Relaxed structures from a DFT study of Si on Mo's site paired with one Mo vacancy in Mo5Si3 (I4/mcm)

They can include metastable forms and reference structures, such as a clean host or a free molecule. Learned potentials proposed many of the starting structures, and made any amorphous part.

A periodic cell (Mo78Si49), relaxed in r2SCAN:
127
Lattice="9.6412 -9.6412 0 -9.6412 -9.6412 0 9.6412 0 -9.7875" pbc="T T T"
Mo 6.987 -13.717 -9.786
Mo 8.895 -11.808 -9.786
Si 6.428 -11.249 -9.782
Si 3.21 -8.031 -9.782
Mo 10.364 -7.484 -9.785
Mo 12.304 -5.544 -9.785
Mo 6.975 -4.095 -9.785
Mo 8.915 -2.155 -9.785
Si 8.037 -16.063 -9.747
Si 11.241 -12.859 -9.747
Mo 9.639 -4.82 -8.711
Si 4.825 -14.454 -8.564
Si 0.005 -9.634 -8.565
Mo 4.819 -9.64 -8.57
Si 9.633 -9.646 -8.564
Mo 14.46 -9.64 -8.561
Si 4.813 -4.826 -8.565
Mo 9.639 -14.46 -8.445
Mo 2.653 -13.698 -7.356
Mo 0.76 -11.806 -7.357
Si 3.217 -11.242 -7.352
Si 6.421 -8.039 -7.352
Mo 8.877 -7.474 -7.356
Si 11.242 -6.422 -7.381
Mo 6.985 -5.582 -7.357
Si 8.037 -3.217 -7.381
Si 6.439 -17.661 -7.322
Mo 8.929 -17.127 -7.302
Mo 6.972 -15.171 -7.302
Mo 12.306 -13.751 -7.302
Si 8.034 -12.856 -7.289
Mo 5.56 -12.306 -7.343
Mo 10.349 -11.793 -7.302
Si 12.839 -11.261 -7.322
Mo 7.485 -10.381 -7.343
Mo 2.152 -8.901 -7.343
Mo 11.792 -8.899 -7.344
Mo 4.079 -6.974 -7.343
Mo 13.719 -6.973 -7.344
Si 1.606 -6.428 -7.296
Mo 5.559 -2.667 -7.344
Mo 7.486 -0.74 -7.344
Mo 9.639 -4.82 -6.21
Si 4.798 -14.458 -6.117
Si 0.001 -9.66 -6.117
Mo 4.819 -9.64 -6.114
Si 9.636 -9.62 -6.117
Mo 14.46 -9.64 -6.122
Si 4.839 -4.822 -6.117
Si 9.65 -14.468 -6.045
Mo 5.553 -16.614 -4.889
Si 8.031 -16.068 -4.904
Mo 2.647 -15.196 -4.9
Mo 6.974 -13.732 -4.905
Si 1.599 -12.86 -4.924
Si 11.248 -12.852 -4.903
Mo 4.075 -12.304 -4.89
Mo -0.737 -11.811 -4.9
Mo 8.91 -11.796 -4.905
Si 6.43 -11.252 -4.902
Mo 2.154 -10.384 -4.89
Mo 11.793 -10.374 -4.888
Mo -2.156 -8.905 -4.889
Mo 7.483 -8.896 -4.89
Si 3.206 -8.028 -4.902
Si 12.844 -8.025 -4.899
Mo 0.726 -7.484 -4.906
Mo 10.375 -7.469 -4.9
Mo 5.563 -6.976 -4.89
Si 8.038 -6.421 -4.924
Mo 2.663 -5.548 -4.906
Mo 6.99 -4.084 -4.9
Mo 4.084 -2.666 -4.888
Si 6.434 -1.614 -4.899
Mo -0.002 -14.461 -3.68
Si 4.813 -14.454 -3.673
Mo -4.823 -9.64 -3.679
Si 0.004 -9.646 -3.673
Mo 4.818 -9.64 -3.664
Si 9.633 -9.634 -3.673
Mo -0.002 -4.82 -3.664
Si 4.824 -4.826 -3.673
Mo -0.736 -7.485 -2.464
Mo -2.668 -5.553 -2.463
Mo 2.664 -4.086 -2.463
Mo 0.732 -2.154 -2.463
Mo 2.152 -18.535 -2.443
Mo 4.072 -16.614 -2.443
Si 1.602 -16.064 -2.45
Mo 2.651 -13.711 -2.446
Si -1.605 -12.857 -2.449
Mo -4.076 -12.307 -2.443
Mo 5.598 -12.305 -2.448
Mo 0.748 -11.808 -2.446
Si 3.212 -11.247 -2.445
Mo -2.155 -10.387 -2.444
Mo 7.484 -10.42 -2.448
Mo 2.154 -8.86 -2.448
Si -3.217 -8.034 -2.447
Si 6.425 -8.033 -2.445
Mo 8.889 -7.472 -2.446
Mo 4.039 -6.975 -2.448
Mo 6.987 -5.57 -2.446
Si 3.213 -1.605 -2.447
Si 8.124 -12.945 -2.285
Si 1.513 -6.335 -2.285
Mo -0.002 -14.461 -1.2
Si 4.807 -14.457 -1.226
Si 0.001 -9.652 -1.226
Mo -4.822 -9.64 -1.228
Mo 4.819 -9.64 -1.219
Si 9.636 -9.628 -1.226
Si 4.831 -4.823 -1.226
Si -1.543 -6.361 -0.179
Si 1.54 -3.278 -0.178
Mo 0.742 -17.113 0.001
Mo 2.651 -15.205 0.001
Mo -5.595 -12.308 -0.013
Mo 4.079 -12.304 -0.001
Si 6.429 -11.25 -0.008
Mo -7.49 -10.413 -0.013
Mo 2.155 -10.38 -0.001
Mo -2.155 -8.868 -0.013
Mo 7.483 -8.901 -0.001
Si 3.209 -8.03 -0.008
Mo -4.05 -6.973 -0.013
Mo 5.558 -6.976 -0.001

A periodic cell (Mo78Si49), relaxed in r2SCAN:
127
Lattice="9.6412 -9.6412 0 -9.6412 -9.6412 0 9.6412 0 -9.7875" pbc="T T T"
Mo 10.381 -17.112 -9.786
Mo 12.29 -15.203 -9.786
Mo 6.985 -13.716 -9.785
Mo 8.893 -11.808 -9.785
Si 6.426 -11.248 -9.781
Si 3.208 -8.03 -9.781
Mo 10.362 -7.483 -9.784
Mo 12.302 -5.543 -9.784
Mo 6.973 -4.094 -9.784
Mo 8.913 -2.154 -9.784
Si 8.035 -16.061 -9.746
Si 11.239 -12.858 -9.746
Mo 9.637 -4.819 -8.71
Si 4.823 -14.453 -8.564
Si 0.003 -9.633 -8.564
Mo 4.817 -9.639 -8.57
Si 9.63 -9.645 -8.564
Mo 14.458 -9.639 -8.56
Si 4.811 -4.825 -8.564
Mo 9.637 -14.46 -8.444
Mo 2.65 -13.697 -7.355
Mo 0.759 -11.805 -7.356
Si 3.215 -11.241 -7.352
Si 6.419 -8.038 -7.352
Mo 8.875 -7.473 -7.356
Si 11.24 -6.421 -7.381
Mo 6.983 -5.581 -7.356
Si 8.035 -3.216 -7.381
Si 6.438 -17.659 -7.322
Mo 8.928 -17.126 -7.301
Mo 6.97 -15.169 -7.301
Mo 12.304 -13.75 -7.301
Si 8.032 -12.855 -7.288
Mo 5.558 -12.306 -7.342
Mo 10.347 -11.792 -7.301
Si 12.837 -11.26 -7.322
Mo 7.483 -10.38 -7.342
Mo 2.15 -8.9 -7.342
Mo 11.79 -8.898 -7.344
Mo 4.077 -6.973 -7.342
Mo 13.717 -6.971 -7.344
Si 1.605 -6.427 -7.295
Mo 5.557 -2.665 -7.344
Mo 7.484 -0.738 -7.344
Mo 9.637 -4.818 -6.208
Si 4.796 -14.457 -6.116
Si -0.001 -9.659 -6.116
Mo 4.817 -9.639 -6.113
Si 9.634 -9.619 -6.116
Mo 14.458 -9.639 -6.121
Si 4.837 -4.821 -6.116
Si 9.647 -14.468 -6.044
Mo 5.551 -16.613 -4.888
Si 8.029 -16.068 -4.903
Mo 2.646 -15.195 -4.899
Mo 6.972 -13.731 -4.904
Si 1.597 -12.858 -4.923
Si 11.245 -12.851 -4.903
Mo 4.073 -12.303 -4.889
Mo -0.739 -11.81 -4.899
Mo 8.909 -11.795 -4.904
Si 6.429 -11.251 -4.901
Mo 2.152 -10.383 -4.889
Mo 11.791 -10.373 -4.888
Mo -2.158 -8.904 -4.888
Mo 7.481 -8.895 -4.889
Si 3.204 -8.027 -4.902
Si 12.842 -8.024 -4.899
Mo 0.724 -7.483 -4.905
Mo 10.373 -7.468 -4.899
Mo 5.561 -6.975 -4.889
Si 8.036 -6.42 -4.924
Mo 2.661 -5.547 -4.905
Mo 6.988 -4.083 -4.899
Mo 4.082 -2.665 -4.888
Si 6.432 -1.613 -4.898
Mo -0.004 -14.46 -3.679
Si 4.811 -14.453 -3.672
Mo -4.825 -9.639 -3.678
Si 0.002 -9.645 -3.672
Mo 4.816 -9.639 -3.664
Si 9.631 -9.634 -3.672
Mo -0.004 -4.818 -3.662
Si 4.822 -4.825 -3.672
Mo -0.738 -7.484 -2.463
Mo -2.67 -5.552 -2.462
Mo 2.662 -4.084 -2.462
Mo 0.73 -2.152 -2.462
Mo 2.149 -18.534 -2.443
Mo 4.07 -16.613 -2.443
Si 1.599 -16.063 -2.449
Mo 2.649 -13.709 -2.446
Si -1.607 -12.856 -2.448
Mo -4.078 -12.306 -2.443
Mo 5.597 -12.304 -2.448
Mo 0.746 -11.807 -2.445
Si 3.21 -11.246 -2.444
Mo -2.157 -10.386 -2.443
Mo 7.482 -10.419 -2.448
Mo 2.151 -8.86 -2.447
Si -3.219 -8.034 -2.447
Si 6.423 -8.032 -2.444
Mo 8.887 -7.471 -2.446
Mo 4.037 -6.974 -2.448
Mo 6.984 -5.569 -2.446
Si 3.211 -1.603 -2.447
Si 8.122 -12.944 -2.284
Si 1.511 -6.334 -2.284
Mo -0.004 -14.46 -1.2
Si 4.805 -14.456 -1.225
Si -0.001 -9.651 -1.225
Mo -4.825 -9.639 -1.227
Mo 4.817 -9.639 -1.219
Si 9.634 -9.627 -1.225
Si 4.828 -4.822 -1.225
Si -1.545 -6.36 -0.178
Si 1.537 -3.277 -0.177
Mo -5.597 -12.307 -0.012
Mo 4.077 -12.303 0
Si 6.427 -11.249 -0.007
Mo -7.492 -10.412 -0.012
Mo 2.153 -10.379 0
Mo -2.157 -8.867 -0.012
Mo 7.481 -8.899 0
Si 3.206 -8.029 -0.007
Mo -4.052 -6.971 -0.012
Mo 5.556 -6.975 0

A periodic cell (Mo78Si49), relaxed in r2SCAN:
127
Lattice="9.6412 -9.6412 0 -9.6412 -9.6412 0 9.6412 0 -9.7875" pbc="T T T"
Mo 10.38 -17.116 -9.781
Mo 12.294 -15.202 -9.781
Mo 6.984 -13.72 -9.781
Mo 13.713 -12.301 -9.785
Mo 8.898 -11.806 -9.781
Si 6.43 -11.252 -9.781
Mo 11.799 -10.386 -9.785
Mo 17.121 -8.894 -9.785
Si 3.207 -8.028 -9.781
Mo 15.206 -6.979 -9.785
Si 8.043 -16.057 -9.739
Si 11.235 -12.865 -9.739
Mo 9.639 -4.82 -8.658
Si 4.822 -14.464 -8.566
Si -0.005 -9.637 -8.566
Mo 4.818 -9.64 -8.566
Si 9.642 -9.644 -8.566
Mo 14.46 -9.64 -8.566
Si 4.814 -4.816 -8.566
Mo 9.639 -14.461 -8.391
Mo 2.654 -13.726 -7.354
Mo 0.733 -11.805 -7.354
Mo 8.904 -7.475 -7.354
Si 11.24 -6.42 -7.38
Mo 6.984 -5.555 -7.354
Si 8.038 -3.219 -7.38
Si 6.424 -17.677 -7.319
Mo 8.892 -17.118 -7.328
Mo 6.981 -15.209 -7.328
Mo 12.296 -13.713 -7.328
Si 8.044 -12.866 -7.288
Mo 5.562 -12.31 -7.343
Mo 10.386 -11.803 -7.328
Si 3.204 -11.254 -7.35
Si 12.854 -11.245 -7.319
Mo 7.489 -10.384 -7.343
Mo 2.148 -8.898 -7.344
Mo 11.796 -8.892 -7.343
Si 6.433 -8.026 -7.35
Mo 4.076 -6.97 -7.344
Mo 13.712 -6.977 -7.342
Si 1.595 -6.417 -7.29
Mo 5.566 -2.662 -7.343
Mo 7.482 -0.747 -7.342
Si 4.813 -14.466 -6.12
Si -0.006 -9.646 -6.12
Mo 4.818 -9.64 -6.128
Si 9.643 -9.634 -6.12
Mo 14.459 -9.64 -6.117
Si 4.824 -4.815 -6.12
Mo 9.639 -4.819 -6.142
Si 9.643 -14.463 -5.876
Mo 5.579 -16.607 -4.895
Mo 2.649 -15.203 -4.898
Mo 7.004 -13.723 -4.917
Si 1.607 -12.852 -4.894
Mo 4.085 -12.31 -4.897
Mo -0.745 -11.81 -4.898
Mo 8.902 -11.826 -4.917
Si 6.418 -11.24 -4.901
Mo 2.149 -10.374 -4.897
Mo 11.785 -10.4 -4.895
Mo -2.148 -8.879 -4.895
Mo 7.488 -8.907 -4.898
Si 3.218 -8.04 -4.901
Si 12.85 -8.031 -4.897
Mo 0.735 -7.455 -4.918
Mo 10.381 -7.47 -4.898
Mo 5.552 -6.971 -4.897
Si 8.03 -6.428 -4.894
Mo 2.633 -5.556 -4.918
Mo 6.988 -4.077 -4.898
Mo 4.058 -2.674 -4.895
Si 6.428 -1.608 -4.896
Si -1.548 -6.365 -4.724
Si 1.544 -3.273 -4.722
Mo -0.002 -14.461 -3.658
Si 4.815 -14.463 -3.672
Mo -4.823 -9.64 -3.67
Si -0.003 -9.644 -3.672
Mo 4.818 -9.64 -3.671
Si 9.64 -9.636 -3.672
Si 4.823 -4.818 -3.672
Si 8.088 -12.91 -2.601
Si 1.549 -6.371 -2.603
Mo 5.583 -12.309 -2.459
Mo 7.487 -10.405 -2.459
Mo 2.15 -8.876 -2.459
Si -3.216 -8.033 -2.464
Mo 4.054 -6.972 -2.459
Si 3.211 -1.606 -2.464
Mo 2.153 -18.536 -2.448
Mo 4.073 -16.616 -2.448
Si 1.6 -16.063 -2.434
Mo 2.655 -13.715 -2.442
Si -1.604 -12.859 -2.434
Mo -4.077 -12.306 -2.448
Mo 0.743 -11.803 -2.442
Si 3.209 -11.249 -2.448
Mo -2.158 -10.386 -2.448
Si 6.428 -8.031 -2.448
Mo -0.735 -7.477 -2.436
Mo 8.893 -7.477 -2.442
Mo -2.66 -5.553 -2.436
Mo 6.982 -5.565 -2.442
Mo 2.656 -4.087 -2.436
Mo 0.731 -2.161 -2.435
Mo -0.002 -4.82 -1.377
Mo -0.002 -14.461 -1.169
Si 4.812 -14.454 -1.223
Mo -4.823 -9.64 -1.223
Si 0.005 -9.647 -1.223
Mo 4.818 -9.64 -1.231
Si 9.632 -9.633 -1.222
Si 4.825 -4.827 -1.222
Mo -5.567 -12.306 -0.008
Si 6.422 -11.244 -0.017
Mo -7.489 -10.385 -0.009
Mo -2.157 -8.895 -0.009
Si 3.215 -8.037 -0.017
Mo 0.757 -7.48 -0.014
Mo -4.078 -6.974 -0.009
Si -1.602 -6.419 -0.034
Mo 2.659 -5.579 -0.014
Mo -2.663 -4.061 -0.014
Si 1.597 -3.22 -0.034
Mo -0.761 -2.159 -0.014

A periodic cell (Mo78Si49), relaxed in r2SCAN:
127
Lattice="9.6412 -9.6412 0 -9.6412 -9.6412 0 9.6412 0 -9.7875" pbc="T T T"
Mo 10.385 -17.118 -9.782
Si 8.037 -16.068 -9.763
Mo 12.292 -15.197 -9.78
Si 6.424 -11.247 -9.78
Mo 2.16 -10.389 -9.778
Mo 17.119 -8.896 -9.784
Si 12.842 -8.031 -9.778
Mo 5.559 -6.974 -9.783
Mo 15.202 -6.976 -9.781
Mo 8.88 -2.159 -9.783
Si 11.234 -12.854 -9.724
Si 4.813 -14.455 -8.565
Si 0.001 -9.645 -8.567
Mo 4.813 -9.631 -8.565
Si 9.642 -9.631 -8.563
Mo 14.458 -9.639 -8.565
Si 4.82 -4.817 -8.565
Mo 9.641 -4.818 -8.582
Mo 9.635 -14.479 -8.445
Si 7.957 -12.762 -7.482
Mo 10.368 -11.79 -7.373
Mo 7.483 -10.321 -7.36
Si 6.431 -17.664 -7.33
Mo 8.918 -17.156 -7.334
Mo 6.978 -15.177 -7.336
Mo 2.653 -13.715 -7.345
Mo 12.319 -13.74 -7.312
Mo 5.536 -12.293 -7.335
Mo 0.736 -11.807 -7.345
Si 12.845 -11.255 -7.321
Si 3.201 -11.241 -7.338
Mo 2.155 -8.87 -7.336
Mo 11.781 -8.905 -7.33
Si 6.42 -8.002 -7.335
Mo 8.912 -7.485 -7.333
Mo 4.041 -6.975 -7.349
Mo 13.718 -6.969 -7.339
Si 11.25 -6.429 -7.335
Mo 6.984 -5.554 -7.341
Si 8.03 -3.213 -7.349
Mo 5.561 -2.663 -7.339
Mo 7.478 -0.745 -7.339
Si 1.541 -6.37 -7.175
Si 4.806 -14.453 -6.119
Si 9.373 -13.989 -6.091
Si -0.002 -9.663 -6.117
Si 9.608 -9.729 -6.094
Mo 4.837 -9.644 -6.115
Mo 14.456 -9.634 -6.116
Si 4.841 -4.822 -6.117
Mo 9.641 -4.82 -6.114
Si 8.071 -16.074 -5.005
Mo 5.577 -16.607 -4.891
Mo 2.658 -15.205 -4.886
Mo 6.969 -13.763 -4.927
Si 1.616 -12.853 -4.884
Si 11.142 -12.805 -4.898
Mo 4.095 -12.292 -4.888
Mo -0.744 -11.81 -4.886
Si 6.527 -11.273 -4.913
Mo 2.151 -10.378 -4.896
Mo 11.78 -10.403 -4.894
Mo -2.159 -8.899 -4.894
Mo 7.49 -8.92 -4.887
Si 3.224 -8.035 -4.899
Si 12.844 -8.028 -4.893
Mo 0.737 -7.506 -4.893
Mo 10.379 -7.496 -4.89
Mo 5.552 -6.964 -4.897
Si 8.036 -6.439 -4.884
Mo 2.684 -5.534 -4.896
Mo 6.988 -4.077 -4.885
Mo 4.068 -2.677 -4.893
Si 6.423 -1.61 -4.892
Mo -0.014 -4.861 -3.768
Si 4.835 -14.451 -3.669
Mo 4.842 -9.654 -3.672
Si 9.611 -9.736 -3.689
Mo -4.827 -9.636 -3.675
Si -0.005 -9.649 -3.667
Si 4.827 -4.822 -3.665
Mo 0.003 -14.461 -3.646
Si 8.07 -12.855 -2.561
Mo 2.143 -18.545 -2.451
Mo 5.591 -12.296 -2.461
Mo 2.164 -8.898 -2.45
Si -3.215 -8.029 -2.454
Mo -0.746 -7.48 -2.45
Si 1.606 -6.427 -2.475
Si 3.211 -1.612 -2.46
Mo 4.075 -16.611 -2.446
Si 1.608 -16.069 -2.442
Mo 2.665 -13.716 -2.439
Si -1.607 -12.857 -2.439
Mo -4.08 -12.305 -2.446
Mo 0.748 -11.804 -2.438
Si 3.22 -11.255 -2.442
Mo -2.163 -10.384 -2.448
Mo 7.491 -10.375 -2.436
Si 6.433 -8.023 -2.449
Mo 8.911 -7.493 -2.447
Mo 4.079 -6.985 -2.436
Mo -2.657 -5.567 -2.43
Mo 6.984 -5.568 -2.447
Mo 2.659 -4.085 -2.448
Mo 0.749 -2.155 -2.401
Mo -0.007 -4.821 -1.255
Mo 0.003 -14.462 -1.179
Si 4.821 -14.454 -1.225
Mo -4.824 -9.639 -1.224
Si 0.002 -9.629 -1.226
Mo 4.816 -9.635 -1.224
Si 9.644 -9.64 -1.226
Si 4.817 -4.822 -1.224
Mo -2.669 -13.72 -0.009
Mo -5.572 -12.299 -0.008
Mo 4.075 -12.299 0
Mo -0.75 -11.786 -0.037
Si 6.423 -11.248 -0.007
Mo 2.159 -10.389 -0.005
Mo -2.166 -8.885 -0.013
Si -6.44 -8.028 -0.01
Mo 0.739 -7.476 -0.007
Si -1.61 -6.425 0
Mo 2.656 -5.559 -0.005
Mo -2.657 -4.068 -0.019
Si 1.599 -3.206 -0.026

A periodic cell (Mo78Si49), relaxed in r2SCAN:
127
Lattice="9.6412 -9.6412 0 -9.6412 -9.6412 0 9.6412 0 -9.7875" pbc="T T T"
Si 8.028 -16.069 -9.76
Mo 6.974 -13.718 -9.785
Si 6.425 -11.248 -9.782
Mo 11.799 -10.414 -9.775
Si 3.2 -8.033 -9.775
Mo 5.551 -6.965 -9.784
Mo 15.198 -6.986 -9.785
Si 11.241 -12.892 -9.675
Si 4.805 -14.458 -8.569
Si 9.644 -9.657 -8.566
Mo 14.442 -9.664 -8.563
Si -0.009 -9.649 -8.57
Mo 4.818 -9.636 -8.561
Mo 9.634 -4.825 -8.589
Mo 9.593 -14.449 -8.467
Si 4.718 -4.792 -8.546
Mo 0.736 -11.81 -7.35
Si 11.242 -6.438 -7.351
Si 8.015 -3.217 -7.351
Si 6.419 -17.687 -7.336
Mo 8.92 -17.148 -7.339
Mo 6.949 -15.2 -7.342
Mo 2.644 -13.719 -7.349
Mo 5.555 -12.305 -7.341
Mo 10.332 -11.791 -7.309
Si 12.822 -11.349 -7.323
Si 3.203 -11.245 -7.344
Mo 7.489 -10.399 -7.344
Mo 2.136 -8.89 -7.343
Mo 11.803 -8.917 -7.347
Si 6.426 -8.024 -7.343
Mo 8.891 -7.48 -7.349
Mo 4.051 -6.961 -7.342
Mo 13.717 -6.973 -7.339
Si 1.649 -6.323 -7.337
Mo 6.958 -5.56 -7.346
Mo 5.535 -2.671 -7.348
Mo 7.49 -0.733 -7.338
Si 8.021 -12.893 -7.23
Si 4.791 -14.461 -6.119
Si 10.107 -14.195 -6.145
Si -0.009 -9.663 -6.119
Mo 14.452 -9.659 -6.12
Mo 4.82 -9.637 -6.12
Si 9.643 -9.629 -6.117
Si 4.725 -4.789 -6.142
Mo 9.634 -4.822 -6.121
Si 8.085 -16.005 -5.06
Si 3.213 -17.665 -4.897
Mo 5.584 -16.618 -4.899
Mo 2.647 -15.199 -4.89
Mo 6.939 -13.74 -4.901
Si 1.599 -12.853 -4.886
Mo 4.069 -12.3 -4.896
Mo -0.741 -11.806 -4.894
Mo 8.918 -11.8 -4.899
Si 6.432 -11.252 -4.906
Si -3.189 -11.242 -4.901
Mo 2.15 -10.383 -4.897
Mo 11.803 -10.358 -4.9
Mo -2.162 -8.863 -4.886
Mo 7.485 -8.898 -4.896
Si 3.199 -8.026 -4.915
Mo 0.714 -7.5 -4.923
Mo 10.38 -7.475 -4.891
Mo 5.55 -6.961 -4.906
Si 8.026 -6.431 -4.901
Mo 2.664 -5.549 -4.862
Mo 6.969 -4.093 -4.902
Mo 4.133 -2.664 -4.875
Si 1.692 -3.138 -4.752
Mo -0.025 -4.816 -3.79
Mo -0.005 -14.463 -3.653
Si 4.809 -14.464 -3.668
Mo -4.818 -9.635 -3.671
Si -0.004 -9.642 -3.67
Mo 4.815 -9.639 -3.67
Si 9.641 -9.635 -3.67
Si 4.823 -4.823 -3.673
Mo 4.065 -16.623 -2.458
Mo 2.654 -13.702 -2.453
Si 8.027 -12.859 -2.472
Mo 5.558 -12.3 -2.451
Mo -2.161 -10.382 -2.452
Mo 7.478 -10.383 -2.454
Si 6.423 -8.023 -2.458
Mo -0.743 -7.473 -2.456
Si 1.6 -6.415 -2.511
Mo -2.664 -5.566 -2.453
Si 3.207 -1.605 -2.455
Mo 2.155 -18.532 -2.44
Si 1.606 -16.063 -2.422
Si -1.612 -12.853 -2.448
Mo -4.072 -12.298 -2.435
Mo 0.745 -11.807 -2.429
Si 3.206 -11.245 -2.441
Mo 2.155 -8.897 -2.448
Si -3.215 -8.023 -2.438
Mo 8.896 -7.478 -2.443
Mo 4.065 -6.981 -2.443
Mo 6.979 -5.561 -2.441
Mo 2.668 -4.073 -2.411
Mo 0.734 -2.154 -2.439
Mo -0.008 -4.825 -1.269
Mo -0.008 -14.457 -1.192
Si 4.814 -14.466 -1.222
Mo -4.826 -9.64 -1.224
Si 0 -9.643 -1.223
Mo 4.82 -9.638 -1.224
Si 9.632 -9.639 -1.224
Si 4.825 -4.824 -1.222
Mo 0.728 -17.123 0
Mo 2.658 -15.212 -0.047
Mo -5.571 -12.3 0
Mo 4.079 -12.313 -0.012
Mo -0.755 -11.806 -0.018
Si 6.432 -11.255 0.001
Mo -7.492 -10.384 -0.002
Mo -2.157 -8.897 -0.002
Mo 7.469 -8.901 -0.012
Si 3.199 -8.042 -0.006
Mo 0.738 -7.487 -0.009
Si -1.614 -6.429 -0.005
Mo 2.65 -5.57 -0.009
Mo -2.68 -4.092 0
Si 1.597 -3.215 -0.009
Mo -0.755 -2.165 -0.001

A periodic cell (Mo78Si49), relaxed in r2SCAN:
127
Lattice="9.6412 -9.6412 0 -9.6412 -9.6412 0 9.6412 0 -9.7875" pbc="T T T"
Mo 10.39 -17.114 -9.784
Mo 12.289 -15.213 -9.774
Si 11.231 -12.858 -9.752
Mo 13.713 -12.301 -9.784
Mo 11.786 -10.39 -9.78
Mo 17.118 -8.9 -9.776
Si 3.213 -8.039 -9.774
Si 12.844 -8.03 -9.777
Mo 15.189 -6.966 -9.774
Si 8.036 -16.08 -9.743
Si 6.411 -11.269 -9.727
Si 0.003 -9.641 -8.564
Mo 4.849 -9.638 -8.563
Si 9.62 -9.646 -8.566
Mo 14.452 -9.643 -8.563
Si 4.816 -4.817 -8.565
Mo 9.642 -4.822 -8.584
Mo 9.62 -14.457 -8.456
Si 4.845 -14.362 -8.546
Mo 2.67 -13.699 -7.35
Si 7.801 -12.762 -7.446
Mo 8.887 -7.484 -7.35
Si 8.043 -3.204 -7.351
Si 6.428 -17.656 -7.327
Mo 8.93 -17.159 -7.319
Mo 6.968 -15.152 -7.322
Mo 12.314 -13.744 -7.32
Mo 0.768 -11.796 -7.349
Mo 10.306 -11.811 -7.327
Si 3.35 -11.318 -7.342
Si 12.822 -11.26 -7.327
Mo 7.456 -10.321 -7.344
Mo 2.173 -8.927 -7.341
Mo 11.784 -8.899 -7.34
Si 6.418 -7.982 -7.343
Mo 4.052 -6.971 -7.343
Mo 13.72 -6.958 -7.34
Si 11.255 -6.429 -7.348
Mo 6.988 -5.536 -7.348
Mo 5.562 -2.658 -7.342
Mo 7.482 -0.746 -7.341
Si 1.555 -6.391 -7.216
Si 4.823 -14.367 -6.139
Si 9.318 -14.155 -6.12
Si 0.002 -9.666 -6.118
Mo 4.851 -9.641 -6.117
Si 9.621 -9.628 -6.118
Mo 14.452 -9.643 -6.121
Si 4.838 -4.817 -6.119
Mo 9.644 -4.823 -6.122
Si 8.052 -16.085 -4.964
Si 11.239 -12.877 -4.96
Si 6.417 -11.278 -4.971
Mo 5.55 -16.607 -4.902
Mo 2.666 -15.19 -4.898
Mo 6.944 -13.764 -4.895
Si 1.606 -12.852 -4.892
Mo -0.74 -11.808 -4.893
Mo 8.903 -11.784 -4.918
Mo 2.155 -10.381 -4.899
Mo 11.783 -10.394 -4.896
Mo -2.159 -8.903 -4.899
Mo 7.478 -8.883 -4.866
Si 3.217 -8.043 -4.914
Si 12.842 -8.028 -4.905
Mo 0.734 -7.508 -4.897
Mo 10.376 -7.481 -4.889
Mo 5.556 -6.973 -4.895
Si 8.033 -6.424 -4.886
Mo 2.684 -5.561 -4.902
Mo 6.987 -4.078 -4.89
Mo 4.075 -2.665 -4.893
Si 6.428 -1.607 -4.892
Mo 4.071 -12.309 -4.835
Mo 0.011 -4.841 -3.781
Si 4.807 -14.465 -3.67
Si -0.009 -9.652 -3.667
Mo -4.83 -9.64 -3.673
Mo 4.832 -9.643 -3.665
Si 9.635 -9.64 -3.669
Si 4.824 -4.818 -3.668
Mo -0.001 -14.461 -3.65
Si 8.045 -12.866 -2.496
Mo -4.065 -12.305 -2.462
Si 3.212 -11.258 -2.454
Mo 7.474 -10.393 -2.456
Si -3.213 -8.026 -2.471
Mo -0.742 -7.478 -2.454
Si 1.612 -6.429 -2.466
Mo 2.648 -4.073 -2.464
Mo 0.738 -2.163 -2.453
Mo 2.152 -18.539 -2.446
Mo 4.069 -16.619 -2.444
Si 1.608 -16.066 -2.446
Mo 2.649 -13.715 -2.422
Si -1.605 -12.857 -2.436
Mo 5.576 -12.303 -2.432
Mo 0.741 -11.805 -2.438
Mo -2.167 -10.392 -2.437
Mo 2.157 -8.907 -2.446
Si 6.431 -8.03 -2.426
Mo 8.898 -7.479 -2.43
Mo 4.078 -6.983 -2.446
Mo -2.659 -5.563 -2.45
Mo 6.982 -5.57 -2.445
Si 3.209 -1.614 -2.441
Mo 0 -4.824 -1.263
Mo -0.002 -14.47 -1.187
Si 4.814 -14.46 -1.223
Mo -4.814 -9.638 -1.229
Si -0.005 -9.641 -1.225
Mo 4.813 -9.641 -1.222
Si 9.634 -9.641 -1.222
Si 4.804 -4.825 -1.225
Mo -5.571 -12.306 -0.06
Mo -2.676 -13.747 -0.037
Mo -0.763 -11.803 -0.003
Si 6.428 -11.248 -0.002
Mo -7.485 -10.382 0
Mo -2.166 -8.881 -0.031
Mo 0.74 -7.484 -0.008
Mo -4.084 -6.972 -0.004
Si -1.608 -6.422 -0.011
Mo 2.669 -5.554 0
Mo -2.66 -4.074 -0.009
Si 1.603 -3.21 -0.007
Mo -0.745 -2.16 -0.007
